Relaxed surfaces of La3Ir2 (R-3m)

Miller indices refer to the conventional cell with roughly a = 4.3 Å, c = 28.1 Å. A slab's termination, or an adsorbate's site, needn't be the most stable one. Unless it was free, the lattice is the bulk crystal's, which may come from another functional.

A (0001) slab (4 Ir and 6 La atoms), relaxed in r2SCAN:
10
Lattice="4.221 0 0 -2.1105 3.6555 0 0 0 32.2445" pbc="T T F"
La 0 0 7.853
Ir 2.111 1.219 9.212
La 0 2.437 10.981
Ir 0 0 12.749
La 2.111 1.219 14.15
La 0 2.437 18.095
Ir 0 0 19.495
La 2.111 1.219 21.263
Ir 0 2.437 23.032
La 0 0 24.391
